Relaxed surfaces of Cs4CdAs14 (P21/c)

Miller indices refer to the conventional cell with roughly a = 10.6 Å, b = 16.8 Å, c = 14.4 Å, beta = 91.8°. A slab's termination, or an adsorbate's site, needn't be the most stable one. Unless it was free, the lattice is the bulk crystal's, which may come from another functional.

A (100) slab (56 As, 4 Cd and 16 Cs atoms), relaxed in r2SCAN+rVV10 with the first 32 atoms held:
76
Lattice="14.3705 0 0 0 16.706 0 0 0 26.6719" pbc="T T F"
As 11.919 12.202 11.543
As 4.734 12.857 11.543
As 14.225 0.955 11.641
As 7.039 7.398 11.641
As 11.588 3.548 11.847
As 4.403 4.805 11.847
As 12.405 9.955 12.352
As 5.219 15.104 12.352
As 0.45 10.26 12.541
As 7.636 14.799 12.541
As 12.791 2.045 13.276
As 5.606 6.308 13.276
Cs 3.984 9.669 13.282
Cd 6.827 12.28 13.278
Cd 14.012 12.778 13.278
Cs 11.17 15.39 13.282
Cs 3.201 1.316 13.39
Cd 0.358 3.927 13.394
Cd 7.543 4.425 13.394
Cs 10.386 7.037 13.39
As 8.765 10.398 13.396
As 1.579 14.661 13.396
As 6.735 1.907 14.131
As 13.92 6.446 14.131
As 9.151 1.602 14.32
As 1.966 6.751 14.32
As 9.968 11.901 14.825
As 2.782 13.158 14.825
As 7.331 9.308 15.031
As 0.146 15.751 15.031
As 9.637 3.849 15.129
As 2.451 4.504 15.129
Cs 3.518 2.408 8.458
Cs 10.703 5.945 8.458
As 13.495 9.865 8.899
As 6.31 15.194 8.899
As 11.677 2.424 9.605
As 4.492 5.929 9.605
As 13.273 12.223 9.581
As 6.088 12.836 9.581
Cs 8.952 10.511 9.846
Cs 1.766 14.548 9.846
As 12.749 0.34 9.889
As 5.564 8.013 9.889
As 6.142 4.165 10.139
As 13.327 4.188 10.139
As 0.936 10.901 10.285
As 8.121 14.158 10.285
As 12.161 8.606 10.395
As 4.976 16.453 10.395
Cs 8.395 1.233 10.729
Cs 1.21 7.12 10.729
As 0.9 3.027 10.84
As 8.085 5.326 10.84
As 6.286 11.38 15.832
As 13.471 13.679 15.832
Cs 13.16 9.586 15.943
Cs 5.975 15.473 15.943
As 9.394 0.253 16.277
As 2.209 8.1 16.277
As 6.249 2.548 16.387
As 13.434 5.805 16.387
As 1.043 12.518 16.533
As 8.228 12.541 16.533
Cs 12.604 2.158 16.826
Cs 5.419 6.195 16.826
As 8.807 8.693 16.783
As 1.622 16.366 16.783
As 8.283 3.87 17.091
As 1.097 4.483 17.091
As 9.878 10.777 17.067
As 2.693 14.282 17.067
As 8.061 1.512 17.773
As 0.876 6.841 17.773
Cs 3.667 10.761 18.213
Cs 10.852 14.298 18.213

A (011) slab (56 As, 4 Cd and 16 Cs atoms), relaxed in r2SCAN+rVV10 with the first 36 atoms held:
76
Lattice="10.6139 0 0 -0.4515 22.0317 0 0 0 29.6038" pbc="T T F"
As 3.053 7.701 12.474
Cs -0.046 13.757 12.641
As 7.518 16.053 12.881
As 2.993 21.317 12.957
As 3.821 1.734 13.13
As 6.007 17.854 13.064
As 7.744 4.629 13.232
As 0.808 7.503 13.236
As 3.688 10.032 13.168
Cs 2.349 17.672 13.156
Cs 5.356 13.217 13.468
As 1.627 0.805 13.814
As 7.335 19.856 13.799
As 9.58 19.073 13.881
As 1.715 10.887 14.193
As 9.692 3.818 14.333
As 4.381 8.128 14.564
Cs 8.039 8.009 14.73
Cs 2.575 4.658 14.874
As 6.232 4.54 15.04
As 0.922 8.849 15.271
As 8.899 1.781 15.411
As 0.583 15.626 15.723
As 8.987 11.863 15.79
As 2.828 14.843 15.805
Cs 4.806 21.482 16.136
As 6.926 2.636 16.435
As 9.805 5.165 16.368
As 2.87 8.039 16.372
Cs 7.813 17.027 16.448
As 6.793 10.933 16.474
As 4.156 16.845 16.54
As 7.169 13.382 16.647
As 2.644 18.647 16.723
Cs -0.405 20.943 16.963
As 7.561 4.967 17.13
As 7.422 10.995 8.075
As 7.301 8.711 8.619
As 9.477 8.014 9.545
As 0.161 10.018 9.48
Cs 4.058 10.255 9.522
As 8.998 11.688 9.708
As 1.921 1.024 10.106
As 8.662 18.659 10.382
Cs 5.551 5.612 10.567
As 2.394 20.88 10.703
As 3.567 2.573 10.936
Cs 0.318 4.659 10.93
As 7.584 8.583 11.119
As 6.676 19.506 11.363
Cd -0.261 20.45 11.543
As 8.083 10.806 11.813
As 0.257 1.121 11.879
Cs 7.155 1.029 11.95
Cd 0.067 9.914 12.164
As 9.442 17.277 12.215
Cd 10.547 2.754 17.44
As 0.72 17.422 17.389
As 10.357 11.547 17.725
Cs 3.458 11.638 17.654
As 2.531 1.861 17.791
Cd -0.19 14.249 18.061
As 3.486 15.193 18.241
As 3.03 4.085 18.485
Cs 10.296 8.008 18.673
As 7.047 10.095 18.668
As 7.769 13.819 18.901
Cs 5.063 7.056 19.037
As 1.5 16.041 19.222
As 8.693 11.643 19.497
As 1.616 0.98 19.896
Cs 6.556 2.413 20.082
As 10.453 2.649 20.124
As 1.137 4.653 20.059
As 3.312 3.956 20.985
As 3.192 1.672 21.529

A (121) slab (112 As, 8 Cd and 32 Cs atoms), relaxed in r2SCAN+rVV10 with the first 48 atoms held:
152
Lattice="18.1314 0 0 -5.1764 23.7039 0 0 0 28.3445" pbc="T T F"
As 5.539 4.84 11.905
As 11.709 14.061 11.975
As 5.882 20.048 12.036
As 5.237 13.09 12.193
As -2.961 15.151 12.232
As 7.308 1.692 12.294
As 8.002 21.162 12.465
As 1.481 7.873 12.551
As 2.036 3.549 12.762
As 13.07 6.957 12.77
As 8.067 15.576 13.013
As -0.59 19.823 13.006
Cs 4.084 0.009 13.135
As 0.766 1.468 13.209
As -0.373 3.656 13.492
Cs 15.519 11.497 13.494
As 12.357 9.047 13.624
As 5.806 15.059 13.554
As 1.373 20.982 13.611
Cs 4.564 23.086 13.755
Cs 9.538 11.872 13.984
Cs 3.044 10.873 14.116
Cs 10.545 23.574 14.132
Cd 6.221 3.379 14.168
Cs 16.388 7.021 14.229
Cd 13.212 14.516 14.176
Cs 3.711 18.024 14.212
Cs 9.894 6.023 14.361
Cs 9.692 18.512 14.59
As 7.076 8.848 14.721
As 12.883 20.616 14.733
As 13.626 2.836 14.79
Cs 3.913 6.397 14.851
As 1.674 14.239 14.852
As 0.535 16.427 15.136
Cs -2.783 17.886 15.21
As 11.366 2.319 15.332
As -3.286 21.775 15.339
As 6.362 10.937 15.575
As -0.735 14.345 15.583
As -0.18 10.021 15.794
As 6.254 20.437 15.879
As 4.262 2.744 16.113
As 12.125 16.202 16.051
As 14.195 4.805 16.152
As 8.374 21.551 16.309
As 7.723 3.833 16.37
As 13.894 13.055 16.44
Cd 12.156 9.051 8.446
Cs 9.55 17.101 8.395
Cs 4.231 5.831 8.645
Cs -1.756 11.739 8.552
As 6.407 2.879 8.777
As 1.859 8.817 8.802
As 13.693 14.543 8.78
Cs 3.096 0.699 8.927
As 8.051 20.342 8.868
Cs 10.461 12.493 9.062
Cs 8.761 0.065 9.181
As 7.012 22.526 9.287
As 8.374 4.054 9.377
As -0.38 8.282 9.432
As 13.006 16.703 9.468
As 5.679 20.448 9.675
As 6.279 15.958 9.825
As -0.281 2.708 9.94
As 2.501 10.801 10.144
As 0.446 22.205 10.151
As 1.835 3.823 10.384
As 14.003 9.709 10.35
As 10.419 8.556 10.516
As 14.148 7.33 10.593
As 2.247 19.001 10.622
As 11.725 6.566 10.716
As 8.121 14.676 10.747
As -1.248 20.687 10.708
Cd 0.292 6.013 10.814
As 5.474 2.58 10.95
As 13.858 13.549 10.936
As 9.275 19.821 10.854
As 3.124 8.516 10.961
As 7.199 12.496 11.006
As -0.036 18.516 10.979
As 0.004 0.649 11.125
Cs 6.755 8.989 11.15
Cs 13.02 20.647 11.128
Cs 12.958 3.096 11.196
As 7.789 5.412 11.364
As 0.578 11.389 11.396
Cs 0.828 15.09 11.394
As 4.579 15.349 11.373
As 2.305 21.284 11.408
As 7.758 23.26 11.402
As 16.551 4.084 11.491
As 11.608 16.412 11.533
Cd 7.328 17.848 11.522
As 11.93 10.171 11.563
As 9.023 3.236 11.664
As -0.376 9.216 11.677
As 14.004 17.14 11.679
As 5.428 0.755 16.666
As 1.677 8.678 16.667
As 10.409 14.658 16.68
Cd 12.104 0.047 16.822
As 7.825 1.483 16.812
As 7.502 7.724 16.782
As 0.723 6.506 16.949
As 2.882 13.811 16.853
As 6.498 18.339 16.942
As 11.951 20.314 16.936
As 14.854 2.546 16.971
Cs 0.473 2.805 16.951
As 11.644 12.482 16.98
Cs 6.475 14.799 17.148
Cs 12.677 8.905 17.195
As 1.297 17.246 17.219
Cs 1.236 20.952 17.217
As 12.233 5.399 17.339
As 5.574 4.346 17.409
As -1.822 9.379 17.383
As 13.959 15.315 17.395
As -3.84 23.083 17.366
Cd 1.009 11.882 17.531
As 4.981 21.778 17.491
As 11.311 3.219 17.598
As 7.708 11.329 17.629
As -2.627 20.912 17.637
As 12.009 22.597 17.722
As 9.013 9.338 17.829
As 5.285 10.565 17.751
As 5.429 8.186 17.994
As -0.534 14.072 17.96
As -1.2 7.094 18.201
As 13.81 19.394 18.194
As 1.582 15.187 18.404
As 13.153 1.937 18.519
As 8.577 21.151 18.669
As 6.426 1.192 18.876
As 1.681 9.613 18.913
As 11.059 13.841 18.967
As 7.244 19.073 19.058
Cs 10.672 17.83 19.163
Cs 8.971 5.402 19.283
Cs -1.795 17.196 19.418
As -0.558 9.078 19.542
As 6.205 21.257 19.477
As 5.74 3.352 19.564
As 13.026 15.016 19.568
Cs 15.202 12.064 19.699
Cs 3.057 6.155 19.792
Cs 9.882 0.794 19.949
Cd 7.276 8.844 19.899

A (010) slab (56 As, 4 Cd and 16 Cs atoms), relaxed in r2SCAN+rVV10 with the first 30 atoms held:
76
Lattice="10.6139 0 0 -0.4515 14.3634 0 0 0 32.5478" pbc="T T F"
As 8.987 4.354 12.726
As 7.796 7.982 13.278
As 2.602 13.489 13.72
As 6.793 4.266 13.876
Cs 5.13 10.658 14.01
As 10.378 5.601 14.229
Cs 3.441 5.693 14.346
As 0.357 13.938 14.367
As 0.922 1.996 14.672
As 4.381 0.989 14.759
Cs 8.039 1.038 14.957
Cs -0.272 10.383 14.958
As 8.698 6.983 15.318
As 2.87 2.302 16.005
As 7.055 5.369 15.955
As 7.292 12.061 16.543
As 3.108 8.994 16.593
As 1.464 7.381 17.229
Cs 10.435 3.981 17.59
Cs 2.123 13.325 17.591
As 5.781 13.375 17.789
As 9.24 12.367 17.875
As 9.805 0.425 18.181
Cs 6.721 8.67 18.201
As -0.215 8.762 18.319
Cs 5.032 3.705 18.538
As 3.369 10.097 18.672
As 7.561 0.874 18.828
As 2.366 6.382 19.269
As 1.175 10.009 19.822
As 2.769 9.255 8.089
As 6.5 12.744 8.413
As 8.263 14.261 8.933
Cs 7.808 8.847 9.192
Cs 10.395 3.297 9.447
As 4.131 7.885 9.42
As 0.795 9.166 9.384
As 0.48 6.774 9.755
Cs 2.904 12.535 9.888
As 9.915 12.801 9.958
Cs 5.313 3.512 10.304
As 2.67 6.155 10.464
As 6.311 11.718 10.521
As 8.016 0.964 11.024
As 8.573 11.669 11.581
As 1.516 9.597 11.713
As 3.432 8.195 11.771
Cd 0.022 0.334 11.859
As 7.184 6.006 12.117
As 6.85 13.405 12.221
Cd -0.201 7.517 12.285
As 3.682 1.145 12.389
As 1.723 2.493 12.421
As 8.439 11.87 20.127
As 6.481 13.219 20.159
As 3.313 0.958 20.327
Cd 10.363 6.846 20.263
As 2.979 8.357 20.431
Cd 10.14 14.029 20.689
As 8.646 4.767 20.835
As 6.73 6.169 20.777
As 1.59 2.695 20.967
As 2.147 13.399 21.523
As 3.851 2.646 22.027
As 7.492 8.208 22.084
Cs 4.849 10.851 22.243
As 0.247 1.563 22.589
Cs 7.258 1.829 22.66
As 9.682 7.59 22.792
As 6.031 6.478 23.128
Cs -0.233 11.066 23.101
As 9.367 5.198 23.164
Cs 2.354 5.517 23.356
As 1.9 0.103 23.614
As 3.662 1.619 24.135
As 7.393 5.109 24.459

A (11-1) slab (112 As, 8 Cd and 32 Cs atoms), relaxed in r2SCAN+rVV10 with the first 92 atoms held:
152
Lattice="17.5949 0 0 -6.1303 18.8192 0 0 0 34.4416" pbc="T T F"
As 7.927 12.11 12.6
Cs -0.199 4.91 12.671
Cs 16.692 0.063 12.913
As 3.57 0.389 12.993
As 8.378 15.913 13.085
As 0.446 14.871 13.197
As 2.431 16.181 13.16
As 11.584 9.294 13.301
As 11.345 13.514 13.449
As 2.904 6.627 13.591
As 4.888 7.937 13.553
As 14.551 6.895 13.665
As 7.894 3.6 13.757
Cs 12.368 3.926 13.837
Cs 5.533 17.898 14.08
As -2.593 10.699 14.151
As 9.27 1.767 14.398
As 9.303 12.642 14.467
Cs 4.829 12.895 14.688
As 12.515 7.757 14.86
Cs 8.318 9.11 14.94
As 1.276 7.857 15.006
As 5.852 3.271 15.057
As 8.769 5.434 15.105
As 8.428 14.8 15.189
As -3.013 15.895 15.153
Cs 0.242 18.401 15.166
Cd 6.053 6.001 15.262
As -2.792 8.675 15.345
As -4.834 17.42 15.476
As 2.327 9.897 15.588
Cd 11.144 15.255 15.563
As 4.594 9.144 15.658
As 14.19 1.054 15.882
As 2.615 6.035 16.022
Cs 2.586 2.037 16.152
Cs -0.199 12.508 16.164
As -0.844 3.846 16.312
Cs 12.104 11.33 16.38
As 16.456 1.43 16.538
As 9.07 1.956 16.741
As -3.302 14.249 17.038
As 4.436 7.178 17.082
As 13.139 2.704 17.214
As 6.782 2.882 17.212
As 8.819 4.355 17.228
As 2.645 14.465 17.214
As 4.682 15.937 17.23
As -1.674 16.115 17.228
As 14.766 4.57 17.404
As 7.028 11.642 17.36
As 2.394 16.863 17.701
As -4.992 17.389 17.903
Cs -0.64 7.489 18.062
As 12.308 14.973 18.13
Cs 11.664 6.311 18.277
Cs 8.878 16.783 18.29
As 8.85 12.785 18.42
As -2.725 17.765 18.56
As 6.871 9.676 18.783
Cd 0.32 3.565 18.878
As 9.137 8.922 18.854
As 16.299 1.399 18.965
As 14.257 10.144 19.096
Cd 5.412 12.818 19.18
Cs 11.223 0.419 19.275
As 14.477 2.924 19.289
As 3.037 4.02 19.252
As 2.696 13.386 19.336
As 10.189 10.962 19.435
As 5.612 15.548 19.385
Cs 3.146 9.709 19.501
As -1.05 11.063 19.582
Cs 6.635 5.925 19.754
As 2.162 6.177 19.974
As 2.195 17.052 20.043
As 14.058 8.12 20.291
Cs 5.932 0.921 20.362
Cs -0.903 14.893 20.604
As 3.57 15.219 20.684
As -3.087 11.924 20.776
As 6.576 10.882 20.888
As 8.561 12.192 20.851
As 0.12 5.305 20.992
As -0.12 9.525 21.141
As 11.019 3.948 21.245
As 9.034 2.638 21.282
As 3.087 2.906 21.357
As 7.894 18.43 21.449
Cs -5.227 18.756 21.529
As 3.537 6.71 21.842
Cs 11.663 13.909 21.771
As 8.008 5.225 8.232
As 10.298 5.53 8.811
As 10.552 7.974 8.796
As 4.414 1.031 9.458
As 0.881 15.612 9.635
As -3.69 18.329 9.588
As 7.035 6.735 9.747
As 2.15 1.929 10.038
As 8.66 8.547 10.117
Cs 8.636 2.095 10.281
Cs 10.738 11.51 10.301
Cs 5.492 10.273 10.548
As 2.696 16.726 10.716
As 0.725 13.671 11.087
As 10.271 5.306 11.247
Cd 11.827 7.514 11.152
As 2.967 12.877 11.245
As 8.095 14.144 11.401
Cd -0.733 16.831 11.424
Cs 4.973 4.341 11.455
As 5.504 0.746 11.571
As 14.527 7.993 11.562
As 4.057 14.923 11.704
As 8.427 6.724 11.829
As -3.485 17.341 11.755
As 10.406 15.047 11.875
Cs 0.552 10.049 12.139
Cs -2.902 13.773 12.106
As 13.634 10.144 12.273
As 2.113 2.188 12.4
As 9.352 16.631 22.042
As -2.169 8.676 22.168
Cs 14.367 5.046 22.336
Cs 10.913 8.77 22.302
As 1.059 3.772 22.567
As 3.038 12.095 22.613
As 14.949 1.478 22.686
As 7.408 3.896 22.737
As -3.062 10.826 22.88
As 5.96 18.073 22.87
Cd 12.197 1.989 23.018
As 3.37 4.676 23.041
Cs 6.491 14.478 22.986
As 8.497 5.942 23.196
As 1.194 13.513 23.195
Cd -0.362 11.305 23.289
As 10.74 5.148 23.354
As 8.769 2.093 23.726
Cs 5.972 8.546 23.894
Cs 0.727 7.309 24.14
Cs 2.828 16.724 24.161
As 2.804 10.273 24.325
As 9.315 16.89 24.404
As 4.429 12.084 24.695
As 10.584 3.207 24.807
As 15.155 0.49 24.854
As 7.051 17.789 24.984
As 0.912 10.845 25.646
As 1.167 13.289 25.631
As 3.457 13.594 26.21

A (10-2) slab (112 As, 8 Cd and 32 Cs atoms), relaxed in r2SCAN+rVV10 with the first 52 atoms held:
152
Lattice="16.706 0 0 0 25.2578 0 0 0 27.8681" pbc="T T F"
As 9.308 2.395 11.713
As 1.907 3.475 11.726
As 15.751 15.024 11.713
As 6.446 16.104 11.726
As 3.869 0.198 12.049
As 15.104 5.792 12.034
As 12.857 6.735 12.002
As 4.484 12.827 12.049
As 9.955 18.421 12.034
As 12.202 19.363 12.002
As 6.308 4.806 12.21
As 2.045 17.435 12.21
As 4.805 6.659 12.445
As 3.548 19.288 12.445
As 6.838 12.361 12.594
As 1.515 24.99 12.594
As 11.348 2.221 13.048
As 13.71 14.85 13.048
Cs 15.389 2.371 13.234
Cs 9.67 15 13.234
As 2.554 1.884 13.371
As 5.799 14.513 13.371
Cs 9.669 5.68 13.576
Cs 14.779 9.967 13.642
Cs 15.39 18.309 13.576
Cs 10.28 22.596 13.642
Cs 6.426 1.728 14.226
Cs 1.927 14.357 14.226
Cs 1.316 6.015 14.293
Cs 7.037 18.643 14.293
As 10.907 9.811 14.497
As 14.152 22.44 14.497
Cs 7.036 9.324 14.634
Cs 1.317 21.953 14.634
As 2.996 9.474 14.82
As 5.357 22.102 14.82
As 9.868 11.963 15.274
As 15.191 24.592 15.274
As 13.158 5.036 15.423
As 11.901 17.665 15.423
As 14.661 6.889 15.658
As 10.398 19.518 15.658
As 6.751 5.903 15.835
As 12.222 11.497 15.819
As 1.602 18.532 15.835
As 12.837 24.126 15.819
As 4.504 4.96 15.866
As 3.849 17.589 15.866
As 10.26 8.22 16.142
As 14.799 20.849 16.142
As 0.955 9.3 16.155
As 7.398 21.929 16.155
Cs 7.236 2.068 8.501
As 14.14 5.851 8.465
Cs 6.199 10.578 8.502
Cs 1.117 14.696 8.501
As 10.919 18.48 8.465
Cs 2.154 23.207 8.502
Cs 1.178 5.501 8.608
Cs 7.175 18.13 8.608
As 5.313 5.607 8.769
As 3.04 18.236 8.769
As 15.121 8.06 9.201
As 9.938 20.689 9.201
As 11.889 1.073 9.425
As 13.17 13.702 9.425
As 10.454 2.978 9.627
As 14.605 15.607 9.627
As 12.783 7.492 9.736
As 12.276 20.121 9.736
As 3.85 1.092 9.843
As 1.576 2.005 9.786
As 4.503 13.721 9.843
As 6.777 14.633 9.786
As 14.828 4.284 10.129
As 7.368 5.421 10.092
As 4.161 7.219 10.083
As 10.231 16.913 10.129
As 0.985 18.05 10.092
As 4.192 19.848 10.083
As 7.991 7.702 10.469
As 14.385 11.882 10.547
As 0.362 20.331 10.469
As 10.674 24.511 10.547
Cd 4.402 3.715 10.646
Cd 3.951 16.344 10.646
As 0.251 0.232 10.662
As 8.102 12.861 10.662
Cs 10.7 10.24 10.783
Cs 14.359 22.869 10.783
Cd 12.314 4.139 11.194
As 16.383 7.6 11.158
Cd 12.744 16.768 11.194
As 8.676 20.229 11.158
As 5.928 8.506 11.293
Cs 2.187 10.112 11.315
As 2.425 21.135 11.293
Cs 6.166 22.741 11.315
As 8.637 0.134 11.392
As 16.422 12.763 11.392
As 12.438 0.505 11.811
As 12.621 13.134 11.811
As 4.085 11.19 16.057
As 4.268 23.819 16.057
As 0.284 11.561 16.477
As 8.069 24.19 16.477
Cs 10.54 1.583 16.553
As 14.281 3.189 16.575
Cs 14.519 14.212 16.553
As 10.778 15.818 16.575
As 8.03 4.095 16.71
Cd 3.962 7.556 16.674
As 0.323 16.724 16.71
Cd 4.391 20.185 16.674
Cs 2.347 1.455 17.085
Cs 6.006 14.084 17.085
Cd 12.755 7.98 17.222
As 8.604 11.463 17.206
Cd 12.304 20.609 17.222
As 16.455 24.092 17.206
As 2.321 12.441 17.322
As 6.032 25.07 17.322
As 16.344 3.993 17.399
As 8.715 16.622 17.399
As 6.475 7.411 17.739
As 1.878 20.04 17.739
As 12.514 4.476 17.785
As 15.721 6.274 17.776
As 12.545 17.105 17.785
As 9.338 18.902 17.776
As 12.203 10.603 18.025
As 12.856 23.232 18.025
As 4.43 4.203 18.132
As 9.929 9.69 18.082
As 3.923 16.832 18.132
As 15.13 22.319 18.082
As 2.101 8.717 18.241
As 6.252 21.346 18.241
As 3.536 10.622 18.443
As 4.817 23.251 18.443
As 6.768 3.635 18.668
As 1.585 16.263 18.668
As 13.666 6.088 19.099
As 11.393 18.717 19.099
Cs 9.531 6.193 19.26
Cs 15.528 18.822 19.26
Cs 14.552 1.117 19.366
As 5.787 5.844 19.403
Cs 15.589 9.627 19.367
Cs 10.507 13.746 19.366
As 2.566 18.473 19.403
Cs 9.47 22.256 19.367

A (11-3) slab (168 As, 12 Cd and 48 Cs atoms), relaxed in r2SCAN+rVV10 with the first 124 atoms held:
228
Lattice="19.7925 0 0 -2.9594 30.1378 0 0 0 31.22" pbc="T T F"
As 10.851 12.1 12.166
As 5.857 29.3 12.279
Cs -0.394 15.94 12.375
As 14.865 3.133 12.46
As 6.747 9.835 12.527
As 15.06 22.392 12.495
Cs 16.493 27.217 12.482
As 14.342 5.468 12.613
As 4.5 6.694 12.621
As 12.721 8.992 12.726
As 5.92 21.26 12.667
As 0.298 25.555 12.684
As 6.859 6.012 12.782
Cd 7.851 24.319 12.769
As 12.717 2.006 12.971
As 19.153 6.309 12.961
Cs 3.078 10.336 12.952
As 14.023 17.672 13.113
As 9.084 19.075 13.141
As 5.937 27.08 13.133
Cs 10.18 15.564 13.152
As 12.854 23.16 13.215
As 11.103 3.705 13.304
Cs -1.332 20.361 13.325
As 14.139 10.681 13.646
Cs 3.822 24.163 13.625
As 9.429 21.364 13.736
As 16.345 17.444 13.817
As 13.198 25.449 13.809
As 8.26 26.852 13.838
Cs 12.103 28.961 13.798
Cs 2.372 4.05 13.998
As 6.089 8.078 13.99
As 12.525 12.381 13.979
As 12.521 5.394 14.224
As 18.383 8.374 14.168
Cd 14.432 20.205 14.181
As 0.949 7.692 14.33
As 10.9 8.918 14.338
As 2.193 18.969 14.266
As 16.363 23.264 14.283
As 18.495 4.552 14.424
As 10.378 11.253 14.491
Cs 5.789 17.307 14.469
As 7.223 22.132 14.456
As 0.736 0.865 14.636
Cs 2.884 28.584 14.576
As 16.426 15.224 14.672
As 14.391 2.286 14.784
Cd 15.961 5.547 14.776
As 15.4 30.039 14.809
As 1.704 13.672 14.916
Cs 17.404 11.757 14.955
As 12.949 16.853 15.074
As 2.028 21.332 15.104
As -0.751 29.111 15.08
As 5.791 2.271 15.233
Cs 6.585 12.275 15.248
As 15.093 25.189 15.205
As 0.443 17.822 15.398
As 12.873 22.059 15.383
Cs 10.523 0.42 15.454
Cs 9.028 6.09 15.766
As 3.718 14.589 15.837
As 16.148 18.826 15.822
As 13.76 4.239 15.987
As 1.498 11.459 16.015
Cs 10.006 24.373 15.972
As 17.342 7.537 16.14
As 14.563 15.316 16.116
As 3.642 19.795 16.146
As 14.887 22.977 16.304
Cs -0.813 24.891 16.265
Cd 3.589 0.963 16.444
As 5.16 4.224 16.436
As 1.191 6.609 16.411
As 0.165 21.424 16.548
As 18.814 5.646 16.584
Cs 13.707 8.064 16.644
As 6.213 25.395 16.729
As 1.055 1.959 16.796
As 9.368 14.516 16.764
Cs 10.802 19.342 16.751
As 0.228 13.384 16.937
As 5.691 27.73 16.882
As 15.642 28.956 16.89
As 7.029 1.116 16.996
Cd 2.159 16.444 17.039
As 14.398 17.679 16.954
As -1.792 28.274 17.052
Cs 17.179 2.46 17.222
As 4.066 24.268 17.241
As 10.502 28.571 17.23
Cs 4.488 7.688 17.422
As 8.331 9.796 17.382
As 3.393 11.199 17.411
As 0.246 19.205 17.403
As 7.162 15.285 17.484
Cs 12.769 12.485 17.595
As 2.452 25.967 17.574
As 8.447 2.805 17.916
Cs 17.923 16.287 17.895
As 3.737 13.488 18.005
As 10.654 9.568 18.087
As 7.507 17.573 18.079
As 2.568 18.977 18.107
Cs 6.411 21.085 18.068
As 6.834 4.505 18.249
As 0.398 0.202 18.259
Cs 13.513 26.312 18.268
As 12.692 0.498 18.438
As 16.293 11.093 18.536
Cd 8.74 12.329 18.451
As 3.87 27.656 18.494
As 5.209 1.042 18.607
As 10.671 15.388 18.553
As 12.091 29.954 18.599
Cs 0.098 9.431 18.738
As 1.531 14.257 18.725
As 9.844 26.814 18.693
As 4.686 3.377 18.76
Cs 16.985 20.709 18.845
As 10.734 7.348 18.941
As 5.74 24.548 19.054
As 4.018 0.223 8.325
As 0.692 11.022 8.291
As 0.258 13.37 8.364
Cs 5.49 4.746 8.664
As 18.282 10.013 8.697
As 4.951 14.289 8.725
As -0.128 25.55 8.844
As 1.796 1.012 8.942
As 16.715 11.732 9.066
Cs 4.417 28.149 9.097
Cs 0.957 6.903 9.546
As 2.2 25.284 9.517
As 2.176 3.264 9.72
Cs 7.938 12.128 9.683
Cd 0.264 28.037 9.828
As 18.205 13.369 9.94
Cs 3.977 20.001 9.883
As 4.138 16.279 9.989
As 7.888 26.839 10.01
As 6.54 15.707 10.076
As 5.217 0.914 10.243
As 4.394 12.457 10.155
As 6.424 8.754 10.346
As 2.271 23.089 10.416
Cs 11.523 6.197 10.526
As 4.272 7.764 10.529
Cd 1.86 13.43 10.524
As 0.129 10.212 10.617
As 7.404 21.564 10.66
As 7.911 6.867 10.829
As -1.215 24.745 10.801
As 7.745 29.215 10.838
As 11.504 10.161 10.946
As -1.28 29.942 11.044
Cs 12.074 20.237 11.072
As 6.127 25.69 11.136
As 3.985 2.849 11.195
Cs 16.214 8.788 11.338
Cs 14.78 13.799 11.445
As 2.027 26.703 11.525
As 9.407 22.503 11.568
Cs 18.776 2.199 11.652
As 7.223 19.339 11.704
As -0.43 12.207 11.768
As 0.412 23.209 11.838
As 9.346 27.635 11.86
As 3.212 15.384 11.995
As 6.863 14.57 12.137
As 3.629 0.603 12.171
Cs 7.844 2.549 12.185
Cd 9.286 8.908 12.178
As 4.732 13.509 12.329
As 11.859 23.139 18.891
Cs 11.706 3.961 19.035
As 15.921 5.907 19.049
Cd 7.305 27.74 19.042
As 9.728 22.079 19.083
As 13.379 21.264 19.225
As 7.245 9.013 19.36
As 16.179 13.439 19.382
As 9.368 17.309 19.516
As 17.021 24.442 19.452
Cs 0.774 4.311 19.568
As 14.564 9.946 19.695
As 7.184 14.145 19.652
Cs 1.811 22.849 19.775
Cs 0.377 27.86 19.882
As 15.565 3.661 20.025
As 10.464 10.959 20.084
Cs 4.517 16.411 20.148
As 17.871 6.706 20.176
As 5.087 26.487 20.274
As 8.846 7.433 20.382
As 17.806 11.904 20.419
As 8.681 29.781 20.391
As 9.187 15.085 20.56
As 16.462 26.436 20.603
Cs 8.027 0.314 20.694
Cd 14.731 23.218 20.696
As 12.319 28.885 20.691
As 14.32 13.559 20.804
As 10.167 27.894 20.874
As 14.334 5.596 20.977
As 10.051 20.942 21.144
As 12.197 24.191 21.065
As 8.703 9.809 21.21
As 12.453 20.369 21.231
Cs 12.614 16.647 21.337
As -1.614 23.279 21.28
Cd 16.327 8.611 21.392
As 17.375 3.246 21.5
Cs 8.653 24.521 21.537
As 14.391 11.364 21.703
Cs 15.634 29.745 21.674
Cs 12.174 8.499 22.123
As -0.124 24.916 22.154
As 17.754 5.498 22.278
As 16.719 11.098 22.376
As 11.64 22.359 22.495
As -1.691 26.635 22.523
Cs 14.061 1.764 22.556
As 15.533 6.287 22.895
As 16.333 23.278 22.856
As 15.899 25.626 22.929
